Relaxed structures from a DFT study of the aqueous equilibrium [Ce(H2O)9]⁴⁺ + C2H6O7P2²⁻ ⇌ [Ce(C2H6O7P2)(H2O)7]²⁺ + 2 H2O; ligand, in any protonation state: 1-hydroxyethane-1,1-diphosphonate

They can include metastable forms and fragments. Learned potentials proposed many of the starting structures.

A dissolved species (2 C, 1 Ce, 18 H, 13 O and 2 P atoms, charge +2, singlet), relaxed in B3LYP-D4 in a continuum of water:
36
pbc="F F F"
Ce 1.664 -0.62 0.326
O 0.486 -0.121 -1.59
P -0.974 -0.243 -2.021
O -1.551 -1.624 -1.97
O -1.155 0.357 -3.476
C -1.963 0.806 -0.856
C -3.381 1.047 -1.375
O -1.253 2.029 -0.664
P -1.969 -0.125 0.739
O -0.564 -0.339 1.218
O -2.869 0.615 1.792
O -2.8 -1.436 0.503
H -3.33 1.614 -2.315
H -3.905 0.1 -1.559
H -3.954 1.63 -0.638
O 3.152 0.327 2.118
O 1.461 -2.053 2.361
O 3.245 -1.879 -0.117
O 1.205 1.872 0.516
O 0.46 -2.747 -0.35
O 3.299 0.806 -0.935
H -0.662 1.178 -3.661
H -1.852 2.705 -0.304
H -2.437 1.318 2.311
H -2.557 -1.855 -0.361
H 3.451 1.24 1.975
H 2.782 0.308 3.016
H 2.278 -2.272 2.838
H 0.828 -1.751 3.034
H 4.189 -1.655 -0.051
H 0.313 2.026 0.12
H 1.139 2.159 1.44
H -0.32 -2.567 -0.921
H 0.121 -3.227 0.423
H 3.172 1.748 -0.734
H 4.248 0.629 -0.834

A dissolved species (2 C, 1 Ce, 20 H, 14 O and 2 P atoms, charge +2, singlet), relaxed in B3LYP-D4 in a continuum of water:
39
pbc="F F F"
Ce -0.314 -1.207 1.124
O 1.497 -0.088 0.128
P 1.726 1.284 -0.485
O 1.473 2.458 0.412
O 3.201 1.381 -1.064
C 0.554 1.436 -1.913
C 0.931 2.587 -2.845
O 0.532 0.182 -2.597
P -1.091 1.692 -1.12
O -1.383 0.553 -0.195
O -1.07 3.11 -0.445
O -2.194 1.908 -2.219
H 0.175 2.69 -3.638
H 1.905 2.373 -3.306
H 0.998 3.536 -2.297
O -1.855 -0.812 3.09
O 1.76 -2.682 0.813
O -2.827 -1.598 0.533
O -0.82 -3.149 1.667
O 1.172 -1.332 3.192
O -0.377 -2 -1.22
O -0.041 1.108 2.356
H 3.518 0.597 -1.549
H 0.14 0.298 -3.48
H -0.23 3.234 0.065
H -2.576 1.101 -2.61
H -2.754 -1.101 2.86
H -1.925 0.137 3.284
H 1.579 -3.602 0.562
H 2.342 -2.323 0.124
H -3.054 -0.902 -0.105
H -2.992 -2.438 0.075
H -1.686 -3.441 1.997
H 1.833 -2.028 3.04
H 0.696 -1.594 3.997
H -0.034 -1.271 -1.793
H 0.197 -2.766 -1.382
H 0.502 0.95 3.144
H 0.493 1.72 1.8

A dissolved species (2 C, 1 Ce, 16 H, 12 O and 2 P atoms, charge +2, singlet), relaxed in B3LYP-D4 in a continuum of water:
33
pbc="F F F"
Ce 0.664 -1.073 0.584
O -0.243 0.84 1.291
P -0.558 2.247 0.738
O -1.379 3.135 1.588
O 0.911 2.815 0.444
C -1.338 1.981 -0.938
C -2.863 1.966 -0.819
O -0.864 3.041 -1.762
P -0.721 0.375 -1.587
O 0.792 0.266 -1.386
O -1.276 -0.791 -0.765
O -1.17 0.386 -3.092
H -3.208 2.938 -0.443
H -3.313 1.784 -1.807
H -3.199 1.179 -0.129
O 0.038 -3.413 0.157
O 2.551 0.511 0.924
O -1.019 -1.763 2.224
O 2.004 -1.97 2.421
O 2.526 -2.036 -0.683
H 0.971 3.756 0.203
H -1.458 3.141 -2.525
H -0.891 -0.369 -3.644
H 0.445 -3.811 -0.631
H -0.914 -3.597 0.091
H 3.326 0.324 0.369
H 2.278 1.428 0.717
H -1.319 -1.073 2.839
H -0.854 -2.557 2.76
H 1.853 -2.901 2.657
H 2.968 -1.856 2.359
H 2.482 -1.945 -1.65
H 2.779 -2.958 -0.504

A dissolved species (2 C, 1 Ce, 18 H, 13 O and 2 P atoms, charge +2, singlet), relaxed in B3LYP-D4 in a continuum of water:
36
pbc="F F F"
Ce -0.722 1.664 0.312
O -1.125 -0.626 0.739
P -0.609 -2.005 0.478
O -1.773 -2.879 -0.099
O -0.16 -2.777 1.775
C 0.842 -1.977 -0.661
C 1.145 -3.363 -1.23
O 1.942 -1.457 0.095
P 0.509 -0.737 -1.996
O 0.553 0.635 -1.322
O -0.758 -1.076 -2.701
O 1.728 -0.857 -3.01
H 2.054 -3.31 -1.845
H 0.315 -3.723 -1.853
H 1.311 -4.079 -0.411
O -2.455 2.693 0.788
O -0.399 3.421 -1.463
O -1.006 1.304 2.81
O 1.532 1.03 1.232
O 0.316 3.706 1.385
O -2.274 0.958 -1.539
H -1.621 -3.837 -0.204
H 0.552 -2.373 2.306
H 2.356 -2.167 0.615
H 2.587 -0.537 -2.68
H -2.939 2.659 1.63
H 0.053 4.218 -1.139
H 0.125 3.109 -2.22
H -0.741 2.063 3.354
H -0.517 0.544 3.165
H 1.602 0.998 2.198
H 1.773 0.131 0.905
H -0.26 4.185 2.003
H 1.153 3.567 1.857
H -1.928 0.183 -2.044
H -3.161 0.712 -1.233

A dissolved species (2 C, 1 Ce, 20 H, 14 O and 2 P atoms, charge +2, singlet), relaxed in B3LYP-D4 in a continuum of water:
39
pbc="F F F"
Ce 1.297 -0.431 0.106
O 0.072 1.405 -0.024
P -1.283 2.047 -0.393
O -1.672 3.026 0.81
O -1.334 2.802 -1.666
C -2.541 0.684 -0.302
C -3.896 1.151 -0.83
O -2.625 0.235 1.061
P -1.918 -0.776 -1.237
O -0.7 -1.285 -0.443
O -1.634 -0.439 -2.659
O -3.057 -1.881 -1.172
H -3.83 1.421 -1.892
H -4.235 2.033 -0.265
H -4.638 0.349 -0.711
O 1.79 -2.624 -1.112
O -0.195 -0.456 2.146
O 3.759 -0.982 -0.16
O 2.553 0.647 1.994
O 1.097 -0.194 -2.37
O 2.681 1.479 -0.78
O 1.809 -2.278 1.705
H -1.509 2.677 1.704
H -3.185 0.843 1.573
H -3.272 -2.222 -0.285
H 1.411 -3.393 -0.656
H 1.396 -2.626 -2
H -1.106 -0.209 1.855
H 0.054 0.205 2.812
H 3.884 -1.922 -0.371
H 4.307 -0.801 0.621
H 2.413 1.604 2.079
H 2.406 0.276 2.88
H 1.449 0.663 -2.66
H 0.157 -0.233 -2.679
H 3.618 1.515 -0.529
H 2.306 2.35 -0.57
H 2.742 -2.515 1.834
H 1.429 -2.147 2.589

A dissolved species (2 C, 1 Ce, 22 H, 15 O and 2 P atoms, charge +2, singlet), relaxed in B3LYP-D4 in a continuum of water:
42
pbc="F F F"
Ce -0.716 -1.401 -0.303
O 0.667 0.058 0.477
P 1.262 0.815 1.697
O 0.039 1.119 2.679
O 2.323 0.068 2.414
C 1.741 2.444 0.993
C 3.001 2.309 0.136
O 1.951 3.292 2.123
P 0.284 3.066 0.001
O 0.366 2.579 -1.418
O -0.97 2.751 0.788
O 0.45 4.664 0.05
H 2.863 1.568 -0.663
H 3.241 3.278 -0.328
H 3.848 2.002 0.767
O 1.1 -2.332 -1.726
O -0.193 0.135 -2.105
O -3.129 -2.063 0.031
O -1.757 -2.236 -2.422
O 1.101 -2.615 1.115
O -1.336 -1.398 2.098
O -2.188 0.524 -0.006
O -0.995 -3.872 -0.1
H -0.581 1.76 2.234
H 2.207 4.174 1.808
H 1.082 5.023 -0.597
H 1.236 -1.82 -2.541
H 1.004 -3.26 -1.999
H -0.838 0.193 -2.826
H 0.02 1.084 -1.826
H -3.808 -1.407 -0.196
H -3.425 -2.905 -0.353
H -1.243 -2.132 -3.24
H -2.653 -1.915 -2.622
H 1.549 -1.989 1.714
H 1.804 -2.927 0.521
H -2.3 -1.447 2.211
H -1.047 -0.584 2.557
H -1.744 1.378 0.273
H -2.703 0.736 -0.801
H -1.253 -4.351 -0.905
H -0.257 -4.367 0.293

A dissolved species (2 C, 1 Ce, 20 H, 14 O and 2 P atoms, charge +2, singlet), relaxed in B3LYP-D4 in a continuum of water:
39
pbc="F F F"
Ce 1.307 -0.408 0.122
O 0.054 1.396 -0.15
P -1.318 1.996 -0.527
O -1.692 3.048 0.618
O -1.41 2.664 -1.845
C -2.553 0.626 -0.314
C -3.922 1.033 -0.857
O -2.612 0.279 1.08
P -1.916 -0.892 -1.143
O -0.687 -1.326 -0.321
O -1.643 -0.655 -2.587
O -3.041 -2.004 -0.991
H -3.872 1.224 -1.937
H -4.266 1.95 -0.356
H -4.651 0.232 -0.668
O 1.82 -2.673 -0.945
O -0.153 -0.276 2.182
O 3.769 -0.959 -0.106
O 2.567 0.867 1.882
O 1.089 -0.377 -2.363
O 2.657 1.445 -0.924
O 1.82 -2.133 1.836
H -1.513 2.754 1.529
H -3.168 0.921 1.554
H -3.24 -2.289 -0.081
H 1.391 -3.41 -0.479
H 1.481 -2.706 -1.855
H -1.074 -0.07 1.887
H 0.098 0.443 2.783
H 3.903 -1.914 -0.224
H 4.324 -0.695 0.646
H 2.386 1.822 1.896
H 2.445 0.56 2.796
H 1.43 0.456 -2.728
H 0.143 -0.444 -2.648
H 3.596 1.513 -0.685
H 2.27 2.322 -0.771
H 2.75 -2.371 1.987
H 1.432 -1.949 2.707

A dissolved species (2 C, 1 Ce, 22 H, 15 O and 2 P atoms, charge +2, singlet), relaxed in B3LYP-D4 in a continuum of water:
42
pbc="F F F"
Ce 1.275 -0.384 -0.017
O -1.971 1.037 -2.453
P -2.262 1.884 -1.135
O -1.084 2.924 -1.069
O -3.582 2.547 -1.084
C -1.974 0.664 0.224
C -2.233 1.28 1.601
O -0.633 0.297 0.077
P -2.926 -0.928 -0.069
O -3.142 -1.076 -1.551
O -4.373 -0.706 0.583
O -2.168 -2.014 0.653
H -3.273 1.622 1.681
H -2.04 0.536 2.386
H -1.563 2.138 1.757
O 3.587 0.434 0.649
O 0.638 -0.085 -2.438
O 2.981 -1.172 -1.722
O 2.738 -2.272 0.847
O 1.315 1.166 2.019
O 0.159 -1.39 2.054
O 0.147 -2.462 -0.717
O 1.471 2.061 -0.89
H -2.455 0.148 -2.36
H -0.147 2.576 -1.039
H -4.409 -0.799 1.551
H 3.54 1.214 1.226
H 4.192 0.666 -0.074
H 0.615 -0.918 -2.936
H -0.255 0.311 -2.534
H 3.827 -1.473 -1.352
H 3.203 -0.564 -2.446
H 2.309 -3.09 1.148
H 3.338 -2.006 1.563
H 0.761 0.7 2.669
H 0.842 1.993 1.832
H -0.745 -1.64 1.744
H 0.554 -2.202 2.408
H -0.74 -2.469 -0.269
H 0.583 -3.295 -0.477
H 1.973 2.643 -0.295
H 1.93 2.103 -1.747

A dissolved species (2 C, 1 Ce, 20 H, 14 O and 2 P atoms, charge +2, singlet), relaxed in B3LYP-D4 in a continuum of water:
39
pbc="F F F"
Ce -0.902 1.535 -1.089
O 0.27 0.877 0.72
P 1.399 0.144 1.426
O 2.636 0.328 0.425
O 1.683 0.551 2.835
C 1.02 -1.674 1.432
C 2.228 -2.47 1.938
O 0.624 -2.12 0.134
P -0.445 -1.927 2.529
O -0.495 -3.451 2.95
O -0.031 -1.264 3.895
O -1.705 -1.453 1.909
H 3.087 -2.297 1.272
H 2.508 -2.17 2.956
H 1.991 -3.543 1.934
O -3.112 1.087 -2.248
O -2.469 0.814 0.69
O -1.881 3.312 -0.7
O -1.193 -0.901 -1.418
O 1.313 0.636 -2.084
O 0.933 3.256 -0.933
O -0.649 2.22 -3.483
H -1.016 -1.202 -2.324
H -3.378 0.668 0.384
H 1.951 0.453 -1.365
H 1.804 3.012 -1.286
H -2.005 3.726 0.172
H 0.193 1.982 -3.903
H -3.516 1.848 -2.696
H -2.187 -0.022 1.146
H 0.717 4.115 -1.329
H 3.502 0.003 0.729
H -1.013 -4.026 2.359
H 1.415 -2.249 -0.416
H 1.172 -0.217 -2.525
H -3.142 0.357 -2.886
H -1.348 1.929 -4.091
H -0.544 -1.376 -0.835
H 0.586 -0.487 3.779

A dissolved species (2 C, 1 Ce, 18 H, 13 O and 2 P atoms, charge +2, singlet), relaxed in B3LYP-D4 in a continuum of water:
36
pbc="F F F"
Ce -0.356 -1.191 0.245
O -1.378 2.325 0.533
P -0.145 2.956 -0.202
O -0.653 3.651 -1.532
O 0.535 3.958 0.659
C 1.012 1.586 -0.674
C 1.893 2.002 -1.853
O 0.272 0.426 -0.963
P 2.029 1.049 0.804
O 1.002 0.135 1.513
O 2.378 2.314 1.686
O 3.268 0.329 0.386
H 1.271 2.202 -2.737
H 2.466 2.908 -1.608
H 2.597 1.191 -2.085
O -0.635 -2.403 -1.897
O 0.373 -3.014 1.787
O 1.937 -1.935 -0.454
O -2.51 0.067 -0.378
O -1.588 -0.629 2.341
O -2.264 -2.845 0.518
H -1.868 1.56 0.12
H -1.184 3.106 -2.143
H 1.753 3.076 1.525
H -0.148 -2.04 -2.656
H -1.544 -2.554 -2.205
H 1.232 -2.866 2.216
H -0.251 -3.218 2.504
H 2.233 -2.778 -0.073
H 2.614 -1.259 -0.196
H -2.716 0.07 -1.328
H -3.328 -0.194 0.078
H -2.139 -1.331 2.724
H -1.039 -0.286 3.065
H -2.054 -3.759 0.26
H -3.064 -2.609 0.019

A dissolved species (2 C, 1 Ce, 18 H, 13 O and 2 P atoms, charge +2, singlet), relaxed in B3LYP-D4 in a continuum of water:
36
pbc="F F F"
Ce 0.853 -0.851 1.123
O 0.247 1.31 0.739
P -0.982 1.896 0.028
O -2.212 1.776 1.017
O -0.887 3.278 -0.52
C -1.28 0.684 -1.351
C -2.753 0.595 -1.741
O -0.799 -0.558 -0.818
P -0.219 1.172 -2.788
O -0.609 2.665 -3.095
O -0.771 0.462 -4.09
O 1.218 0.908 -2.525
H -3.114 1.563 -2.115
H -2.887 -0.157 -2.532
H -3.351 0.307 -0.866
O 0.057 -2.718 0.778
O 2.94 0.525 1.653
O -1.574 -0.623 2.132
O 1.001 -0.659 3.598
O 2.711 -2.381 1.816
O 2.229 -0.883 -0.87
H -2.166 0.938 1.552
H -1.153 -1.325 -1.299
H -0.706 3.181 -2.243
H -0.371 -0.403 -4.291
H -0.841 -2.967 0.5
H 2.741 1.294 2.213
H 3.337 0.891 0.846
H -2.145 -1.342 1.811
H -1.586 -0.695 3.101
H 1.886 -0.802 3.974
H 0.676 0.17 3.988
H 3.611 -2.021 1.751
H 2.735 -3.249 1.381
H 2.298 -1.743 -1.314
H 1.867 -0.238 -1.544
